Relaxed surfaces of BaPt5Si12 (C2/m)

Miller indices refer to the conventional cell with roughly a = 6.1 Å, b = 32.6 Å, c = 6.1 Å, beta = 90.2°. A slab's termination, or an adsorbate's site, needn't be the most stable one. Unless it was free, the lattice is the bulk crystal's, which may come from another functional.

A (17-1) slab (8 Ba, 40 Pt and 96 Si atoms), relaxed in r2SCAN:
144
Lattice="8.66 0 0 -2.124 22.2676 0 0 0 28.422" pbc="T T F"
Si 3.181 15.611 7.966
Si 0.858 15.616 8.075
Si 5.139 11.706 8.415
Si -0.056 17.675 8.513
Si 7.493 11.79 8.735
Ba 2.069 10.383 8.754
Si 6.473 15.068 8.817
Si -0.021 3.499 8.866
Si 4.242 3.498 8.87
Si 6.427 6.828 9.025
Si 3.163 21.504 8.972
Si 5.438 21.507 8.989
Si 2.084 6.915 9.147
Pt 4.316 13.901 9.22
Pt -0.105 13.793 9.284
Ba -0.021 20.745 9.478
Pt -0.03 1.247 9.625
Pt 4.23 1.244 9.629
Pt 6.442 4.439 9.629
Pt 2.11 4.565 9.616
Pt -0.101 7.737 9.737
Pt 4.282 7.713 9.74
Pt 2.138 17.413 9.659
Pt 6.546 17.416 9.698
Si 4.368 16.451 9.878
Si 5.214 9.894 10.124
Si 2.139 13.398 10.145
Si 6.43 2.007 10.204
Si 7.636 9.892 10.222
Si 2.101 2.118 10.311
Si 3.124 19.542 10.347
Si 5.535 19.541 10.327
Si -0.07 5.442 10.486
Si 4.289 5.431 10.506
Si 5.228 12.34 10.834
Si 1.139 15.609 10.831
Si -1.147 15.655 10.999
Si -1.169 12.675 11.176
Si 4.399 14.733 11.622
Si 3.294 8.647 11.7
Si 0.934 8.663 11.69
Si -1.166 18.408 11.717
Si 1.223 18.399 11.703
Si -0.026 0.583 11.895
Si 4.244 0.586 11.897
Si 2.111 11.867 11.927
Si 2.104 4.01 12.027
Si 6.417 3.978 12.073
Ba 6.423 7.538 12.404
Pt -0.066 10.813 12.364
Pt 4.264 10.766 12.389
Pt 2.155 20.506 12.431
Pt 6.513 20.504 12.431
Pt 6.433 1.549 12.691
Pt 2.198 14.45 12.727
Pt 2.115 1.556 12.835
Pt -0.073 4.817 12.834
Pt 4.263 4.836 12.86
Pt 6.551 14.538 12.893
Ba 4.358 17.816 12.897
Si 0.045 13.36 13.17
Si 4.334 21.389 13.172
Si 0.001 21.352 13.273
Si 0.893 6.956 13.457
Si 3.312 6.992 13.529
Si 6.447 10.614 13.506
Si -1.155 16.731 13.507
Si 1.265 16.681 13.465
Si -0.095 2.515 13.621
Si 4.313 2.528 13.631
Si 3.188 12.645 14.072
Si 5.514 12.767 14.127
Si 0.929 9.614 14.295
Si 3.254 9.736 14.35
Si 2.13 19.853 14.791
Si 6.538 19.866 14.801
Si 7.597 5.65 14.915
Si -0.005 11.767 14.916
Si 3.13 15.389 14.893
Si 5.177 5.7 14.957
Si 5.549 15.425 14.965
Si 6.441 1.029 15.149
Si 2.109 0.992 15.25
Si 6.397 9.021 15.252
Ba 2.084 4.565 15.525
Pt -0.109 7.842 15.529
Pt 2.179 17.545 15.562
Pt 6.515 17.564 15.588
Pt 4.327 20.825 15.587
Pt 4.244 7.931 15.695
Pt 0.01 20.832 15.731
Pt -0.071 1.877 15.991
Pt 4.288 1.875 15.991
Pt 2.178 11.615 16.033
Ba 0.019 14.843 16.018
Pt 6.508 11.568 16.058
Si 0.026 18.403 16.349
Si 4.338 18.371 16.395
Si 4.331 10.514 16.494
Si 2.199 21.795 16.524
Si 6.468 21.798 16.527
Si 5.219 3.982 16.719
Si 7.609 3.973 16.705
Si 3.148 13.734 16.722
Si 5.508 13.718 16.732
Si 2.044 7.648 16.8
Si 7.611 9.706 17.246
Si 7.589 6.726 17.423
Si 5.304 6.772 17.591
Si 1.215 10.041 17.588
Si 6.513 16.939 17.936
Si 2.153 16.95 17.916
Si 0.907 2.84 18.095
Si 3.318 2.839 18.075
Si 4.341 20.263 18.111
Si 7.467 12.489 18.2
Si 0.012 20.374 18.218
Si 4.303 8.983 18.277
Si 1.228 12.487 18.298
Si 2.074 5.93 18.544
Pt -0.104 4.965 18.724
Pt 6.543 14.644 18.685
Pt 2.16 14.668 18.682
Pt 4.304 4.968 18.763
Pt 4.333 17.816 18.806
Pt 0 17.942 18.793
Pt 2.212 21.137 18.793
Pt 6.472 21.134 18.796
Ba 6.464 1.636 18.944
Pt 6.547 8.588 19.138
Pt 2.126 8.48 19.202
Si 4.358 15.466 19.275
Si 1.004 0.874 19.433
Si 3.279 0.877 19.45
Si 0.015 15.553 19.397
Si -0.03 7.313 19.605
Si 2.2 18.883 19.552
Si 6.464 18.882 19.556
Si 7.609 10.591 19.687
Ba 4.374 11.998 19.668
Si 6.498 4.706 19.909
Si 1.304 10.675 20.007
Si 5.585 6.765 20.347
Si 3.261 6.77 20.456

A (130) slab (4 Ba, 20 Pt and 48 Si atoms), relaxed in r2SCAN with the first 26 atoms held:
72
Lattice="6.1228 0 0 -0.0226 18.7042 0 0 0 26.3442" pbc="T T F"
Pt 6.078 17.458 11.17
Si 1.505 7.941 11.276
Si 4.548 7.943 11.277
Si 3.03 1.465 11.622
Si 0.777 14.922 11.641
Pt 3.031 3.904 11.783
Pt 6.085 9.708 12.027
Si 3.813 17.506 12.115
Si 3.015 12.328 12.53
Ba 6.093 2.504 12.575
Si 1.505 5.672 12.559
Si 4.548 5.673 12.561
Pt 3.016 14.813 12.666
Si 5.255 15.748 13.101
Pt 3.024 7.557 13.244
Si 0.769 18.07 13.387
Pt 3.031 0.301 13.821
Si 1.499 9.441 13.926
Si 4.542 9.441 13.928
Ba 6.078 12.609 13.913
Si 3.032 2.786 13.957
Si 2.212 16.312 14.373
Pt 6.085 5.406 14.46
Pt 3.016 11.209 14.704
Si 5.27 0.192 14.846
Si 3.017 13.649 14.866
Si 0.964 14.783 8.206
Pt 3.046 5.437 8.337
Ba -0.003 9.973 8.373
Si 3.039 18.152 8.641
Si 1.181 6.777 8.708
Si 4.901 6.793 8.682
Pt 3.077 15.746 8.764
Si 2.256 12.919 9.052
Pt 6.097 2.458 9.405
Pt 3.031 8.226 9.381
Si 5.384 15.851 9.403
Si 3.038 10.603 9.513
Si 1.594 4.2 9.769
Si 4.491 4.21 9.782
Si 1.357 0.556 10.002
Si 4.733 0.563 10.037
Pt 0.026 13.31 10.097
Si 3.829 14.036 10.462
Si 2.207 16.824 10.642
Pt 6.083 5.978 10.722
Si 4.735 11.492 11.011
Si 1.326 11.451 11.081
Si 1.642 7.011 15.209
Si 4.403 7.025 15.21
Pt 6.078 16.361 15.312
Si 1.337 3.627 15.55
Si 4.716 3.67 15.454
Pt 6.084 8.714 15.587
Si 3.82 16.996 15.84
Si 2.24 1.071 16.051
Pt 6.029 1.796 16.398
Si 1.299 14.52 16.442
Si 4.713 14.534 16.476
Si 1.421 10.715 16.558
Si 4.591 10.722 16.588
Pt 6.07 12.57 16.994
Si 3.028 4.534 17.064
Si 0.632 17.965 17.087
Pt 3.019 6.959 17.18
Si 3.808 2.245 17.446
Si 1.293 8.625 17.726
Si 4.74 8.622 17.72
Pt 2.922 18.01 17.731
Si 2.98 15.613 17.837
Ba 6.079 5.52 18.028
Si 5.03 0.311 18.231

A (001) slab (4 Ba, 20 Pt and 48 Si atoms), relaxed in r2SCAN with the first 28 atoms held:
72
Lattice="6.1394 0 0 3.0697 16.2801 0 0 0 27.5275" pbc="T T F"
Si 6.965 7.2 11.864
Si 3.895 9.08 11.864
Pt 6.124 0 12.685
Pt 3.055 2.471 12.685
Ba 6.124 4.068 12.685
Pt 3.055 6.641 12.685
Pt 6.124 9.639 12.685
Ba 3.055 12.212 12.685
Pt 6.124 13.809 12.685
Si 5.284 7.2 13.505
Si 2.214 9.08 13.505
Si 3.061 4.516 14.023
Si 6.131 11.764 14.023
Si 1.527 1.303 14.223
Si 4.572 1.304 14.225
Si 4.597 14.977 14.223
Si 7.642 14.976 14.225
Si 2.203 7.064 14.947
Si 5.272 9.216 14.947
Pt 3.047 0 15.746
Pt 6.117 2.46 15.746
Si 4.775 4.504 15.741
Pt 6.117 6.6 15.746
Pt 3.047 9.68 15.746
Si 7.845 11.776 15.741
Pt 3.047 13.82 15.746
Si 1.319 4.504 15.75
Si 4.389 11.776 15.75
Si 3.027 5.458 8.369
Si 6.097 10.822 8.369
Si 1.843 1.193 8.592
Si 4.279 1.19 8.598
Si 2.065 7.546 8.589
Si 5.135 8.734 8.589
Si 4.913 15.087 8.592
Si 7.349 15.09 8.598
Pt 6.131 2.536 9.484
Si 4.872 4.61 9.514
Si 7.942 11.67 9.514
Pt 3.061 13.744 9.484
Si 1.239 4.614 9.591
Si 4.309 11.667 9.591
Pt 6.13 6.769 9.665
Pt 3.06 9.511 9.665
Si 3.81 7.039 10.338
Si 6.88 9.241 10.338
Pt 3.052 0 10.57
Si 1.3 1.474 11.257
Si 4.81 1.474 11.252
Si 3.059 4.525 11.272
Si 6.129 11.755 11.272
Si 4.369 14.806 11.257
Si 7.88 14.806 11.252
Si 3.893 7.095 16.577
Si 6.963 9.185 16.577
Si 1.553 1.344 17.189
Si 4.536 1.341 17.191
Si 4.623 14.936 17.189
Si 7.606 14.939 17.191
Si 3.013 4.629 17.479
Si 6.082 11.651 17.479
Si 6.854 7.172 18.059
Si 3.784 9.108 18.059
Pt 6.118 0 18.363
Pt 3.04 2.535 18.524
Pt 6.11 13.745 18.524
Pt 2.942 6.684 18.722
Pt 6.012 9.596 18.722
Ba 6.056 4.155 18.921
Ba 2.986 12.125 18.921
Si 5.068 7.436 19.569
Si 1.998 8.844 19.569
